Relaxed crystal structures

Ba3SmIr2O9 (P63/mmc), relaxed in r2SCAN:
{"group": "P6_3/mmc", "cell": {"a": 5.927, "c": 14.729}, "sites": [["Ba", "2b", 0, 0, 0.25], ["Ba", "4f", "1/3", "2/3", 0.0964], ["Sm", "2a", 0, 0, 0], ["Ir", "4f", "1/3", "2/3", 0.666], ["O", "6h", 0.5087, 0.0174, 0.25], ["O", "12k", 0.1783, 0.3566, 0.5898]]}

Ba3MgIr2O9 (P63/mmc), relaxed in PBEsol:
{"group": "P6_3/mmc", "cell": {"a": 5.713, "c": 14.114}, "sites": [["Ba", "2b", 0, 0, 0.25], ["Ba", "4f", "1/3", "2/3", 0.0851], ["Mg", "2a", 0, 0, 0], ["Ir", "4f", "1/3", "2/3", 0.6598], ["O", "6h", 0.5089, 0.0178, 0.25], ["O", "12k", 0.1723, 0.3446, 0.5828]]}

Ba3InIr2O9 (P63/mmc), relaxed in r2SCAN:
{"group": "P6_3/mmc", "cell": {"a": 5.827, "c": 14.366}, "sites": [["Ba", "2b", 0, 0, 0.25], ["Ba", "4f", "1/3", "2/3", 0.0876], ["In", "2a", 0, 0, 0], ["Ir", "4f", "1/3", "2/3", 0.6636], ["O", "6h", 0.5088, 0.0176, 0.25], ["O", "12k", 0.1736, 0.3472, 0.5845]]}
